Relaxed surfaces of Tb2Pd5Ge2 (P4/mmm)

Miller indices refer to the conventional cell with roughly a = 4.2 Å, c = 9.1 Å. A slab's termination, or an adsorbate's site, needn't be the most stable one. Unless it was free, the lattice is the bulk crystal's, which may come from another functional.

A (001) slab (8 Ge, 20 Pd and 8 Tb atoms), relaxed in r2SCAN:
36
Lattice="4.1917 0 0 0 8.3835 0 0 0 33.5052" pbc="T T F"
Tb 0 0 8.227
Ge 2.096 2.167 8.741
Ge 2.096 6.217 8.741
Pd 2.096 0 10.224
Pd 0 2.089 10.158
Pd 2.096 4.192 10.155
Pd 0 6.294 10.158
Tb 0 0 12.244
Pd 2.096 2.105 12.201
Tb 0 4.192 12.189
Pd 2.096 6.279 12.201
Pd 2.096 0 14.242
Pd 0 2.112 14.238
Pd 2.096 4.192 14.234
Pd 0 6.272 14.238
Ge 2.096 2.096 15.539
Ge 2.096 6.288 15.539
Tb 0 4.192 16.746
Tb 0 0 16.759
Ge 2.096 2.096 17.966
Ge 2.096 6.288 17.966
Pd 2.096 0 19.271
Pd 0 2.08 19.267
Pd 2.096 4.192 19.263
Pd 0 6.303 19.267
Tb 0 0 21.316
Pd 2.096 2.087 21.304
Tb 0 4.192 21.261
Pd 2.096 6.296 21.304
Pd 0 2.102 23.347
Pd 2.096 4.192 23.282
Pd 0 6.281 23.347
Pd 2.096 0 23.35
Ge 2.096 2.025 24.765
Ge 2.096 6.358 24.765
Tb 0 4.192 25.278

A (001) slab (4 Ge, 10 Pd and 4 Tb atoms), relaxed in r2SCAN with the first 9 atoms held:
18
Lattice="4.1917 0 0 0 4.1917 0 0 0 32.2976" pbc="T T F"
Tb 0 0 12.221
Pd 2.096 2.096 12.221
Pd 2.096 0 14.246
Pd 0 2.096 14.246
Ge 2.096 2.096 15.545
Tb 0 0 16.753
Ge 2.096 2.096 17.96
Pd 2.096 0 19.259
Pd 0 2.096 19.259
Tb 0 0 8.171
Ge 2.096 2.096 8.58
Pd 2.096 0 10.193
Pd 0 2.096 10.193
Tb 0 0 21.312
Pd 2.096 2.096 21.297
Pd 2.096 0 23.337
Pd 0 2.096 23.337
Ge 2.096 2.096 24.592

A (102) slab (16 Ge, 40 Pd and 16 Tb atoms), relaxed in r2SCAN:
72
Lattice="4.1917 0 0 0 24.6911 0 0 0 27.6882" pbc="T T F"
Pd 2.096 23.175 8.017
Pd 2.096 7.884 8.087
Pd 2.096 20.279 8.102
Ge 2.096 5.452 8.432
Ge 2.096 17.835 8.449
Pd 0 0.002 9.235
Tb 0 9.434 9.25
Tb 0 21.752 9.292
Ge 2.096 1.169 9.431
Tb 0 3.443 9.352
Pd 0 6.478 9.374
Pd 0 12.381 9.435
Tb 0 15.814 9.387
Pd 0 18.814 9.421
Ge 2.096 13.53 9.494
Pd 2.096 10.988 10.576
Pd 2.096 23.411 10.668
Pd 2.096 8.065 10.812
Pd 2.096 5.135 10.925
Pd 2.096 20.364 10.878
Pd 2.096 17.478 10.962
Ge 2.096 2.703 11.51
Ge 2.096 15.049 11.552
Pd 0 9.587 12.125
Tb 0 0.426 12.182
Pd 0 21.899 12.193
Tb 0 6.646 12.295
Tb 0 12.791 12.254
Pd 0 3.717 12.406
Tb 0 18.977 12.352
Pd 0 16.064 12.459
Ge 2.096 10.5 13.029
Ge 2.096 22.833 13.047
Pd 2.096 8.139 13.697
Pd 2.096 20.476 13.744
Pd 2.096 5.237 13.816
Pd 2.096 2.329 13.944
Pd 2.096 17.568 13.872
Pd 2.096 14.665 13.991
Ge 2.096 24.663 14.641
Ge 2.096 12.305 14.66
Pd 0 6.741 15.23
Tb 0 3.827 15.336
Pd 0 19.088 15.283
Tb 0 10.013 15.435
Tb 0 16.158 15.393
Pd 0 0.906 15.495
Tb 0 22.378 15.506
Pd 0 13.217 15.563
Ge 2.096 7.755 16.136
Ge 2.096 20.101 16.178
Pd 2.096 5.326 16.726
Pd 2.096 2.44 16.81
Pd 2.096 17.67 16.763
Pd 2.096 14.739 16.876
Pd 2.096 24.084 17.02
Pd 2.096 11.817 17.112
Ge 2.096 9.274 18.194
Pd 0 3.991 18.267
Tb 0 6.991 18.302
Pd 0 10.424 18.254
Pd 0 16.326 18.314
Tb 0 19.361 18.336
Ge 2.096 21.636 18.258
Tb 0 1.052 18.396
Tb 0 13.37 18.438
Pd 0 22.802 18.453
Ge 2.096 4.969 19.239
Ge 2.096 17.353 19.256
Pd 2.096 2.526 19.586
Pd 2.096 14.921 19.601
Pd 2.096 24.32 19.671

A (113) slab (20 Ge, 50 Pd and 20 Tb atoms), relaxed in r2SCAN:
90
Lattice="5.928 0 0 0 25.3928 0 0 0 25.9584" pbc="T T F"
Tb 0 3.646 8.024
Pd 1.586 19.33 8.215
Pd 4.342 19.33 8.215
Ge 2.964 4.111 8.323
Ge 0 0.634 8.476
Pd 1.44 6.117 8.474
Pd 4.488 6.117 8.474
Tb 2.964 8.521 8.799
Ge 2.964 12.923 8.767
Tb 0 21.538 8.815
Ge 0 17.636 8.886
Pd 2.964 21.597 8.944
Pd 0 8.511 8.98
Pd 1.421 24.08 9.111
Pd 4.507 24.08 9.111
Pd 1.504 11.017 9.273
Pd 4.424 11.017 9.273
Tb 2.964 1.302 9.72
Tb 0 13.835 9.914
Pd 1.528 3.986 10.488
Pd 4.4 3.986 10.488
Ge 2.964 14.613 10.521
Pd 1.477 16.596 10.52
Pd 4.451 16.596 10.52
Ge 0 1.999 10.59
Tb 2.964 19.16 10.728
Tb 0 6.451 10.918
Pd 2.964 6.46 10.912
Pd 0 19.201 10.875
Ge 2.964 23.529 10.92
Ge 0 10.811 11.175
Pd 1.544 8.915 11.332
Pd 4.384 8.915 11.332
Pd 1.453 21.633 11.323
Pd 4.475 21.633 11.323
Tb 0 24.475 11.761
Tb 2.964 11.702 11.885
Pd 1.49 1.918 12.542
Pd 4.438 1.918 12.542
Pd 1.536 14.629 12.606
Pd 4.392 14.629 12.606
Ge 2.964 25.334 12.587
Ge 0 12.69 12.682
Pd 0 4.393 12.979
Tb 2.964 4.393 12.979
Tb 0 17.089 12.979
Pd 2.964 17.089 12.979
Ge 0 21.489 13.276
Pd 1.49 6.868 13.416
Pd 4.438 6.868 13.416
Ge 2.964 8.844 13.372
Pd 1.536 19.55 13.352
Pd 4.392 19.55 13.352
Tb 2.964 22.477 14.074
Tb 0 9.704 14.197
Pd 1.453 12.546 14.636
Pd 4.475 12.546 14.636
Pd 1.544 25.264 14.627
Pd 4.384 25.264 14.627
Ge 0 23.368 14.783
Tb 0 2.335 15.04
Pd 2.964 2.326 15.047
Ge 2.964 10.65 15.038
Pd 0 14.977 15.084
Tb 2.964 15.019 15.231
Ge 0 6.787 15.368
Pd 1.477 17.583 15.439
Pd 4.451 17.583 15.439
Ge 2.964 19.566 15.437
Pd 1.528 4.8 15.471
Pd 4.4 4.8 15.471
Tb 0 20.344 16.044
Tb 2.964 7.484 16.238
Pd 1.504 23.162 16.685
Pd 4.424 23.162 16.685
Pd 1.421 10.099 16.847
Pd 4.507 10.099 16.847
Pd 0 0.275 16.979
Pd 2.964 12.581 17.015
Tb 0 12.641 17.144
Ge 0 16.543 17.072
Tb 2.964 0.265 17.16
Ge 2.964 21.256 17.192
Pd 1.44 2.669 17.485
Pd 4.488 2.669 17.485
Ge 0 8.152 17.482
Ge 2.964 4.675 17.635
Pd 1.586 14.848 17.743
Pd 4.342 14.848 17.743
Tb 0 5.139 17.934

A (112) slab (10 Ge, 25 Pd and 10 Tb atoms), relaxed in r2SCAN:
45
Lattice="5.928 0 0 0 10.8292 0 0 0 26.6239" pbc="T T F"
Ge 0 1.115 7.571
Tb 0 7.496 8.336
Pd 1.441 10.109 8.333
Pd 4.487 10.109 8.333
Tb 2.964 2.313 8.511
Pd 1.572 5.078 8.514
Pd 4.356 5.078 8.514
Pd 2.964 7.539 8.509
Ge 0 3.189 8.838
Ge 2.964 10.314 10.213
Tb 0 0.499 10.749
Pd 1.436 8.444 10.705
Pd 4.492 8.444 10.705
Pd 0 5.938 10.839
Tb 2.964 5.929 10.85
Pd 1.443 3.431 10.926
Pd 4.485 3.431 10.926
Ge 2.964 1.559 11.48
Ge 0 8.72 12.68
Pd 1.482 6.834 13.202
Pd 4.446 6.834 13.202
Tb 0 4.339 13.312
Pd 2.964 4.339 13.312
Tb 2.964 9.754 13.312
Pd 1.482 1.845 13.422
Pd 4.446 1.845 13.422
Ge 0 10.788 13.944
Ge 2.964 7.119 15.144
Pd 1.443 5.247 15.698
Pd 4.485 5.247 15.698
Pd 0 2.741 15.785
Tb 2.964 2.749 15.774
Pd 1.436 0.234 15.919
Pd 4.492 0.234 15.919
Tb 0 8.179 15.875
Ge 2.964 9.193 16.411
Ge 0 5.489 17.786
Pd 2.964 1.139 18.115
Pd 1.572 3.6 18.11
Pd 4.356 3.6 18.11
Tb 2.964 6.366 18.113
Tb 0 1.182 18.288
Pd 1.441 9.398 18.291
Pd 4.487 9.398 18.291
Ge 0 7.563 19.053
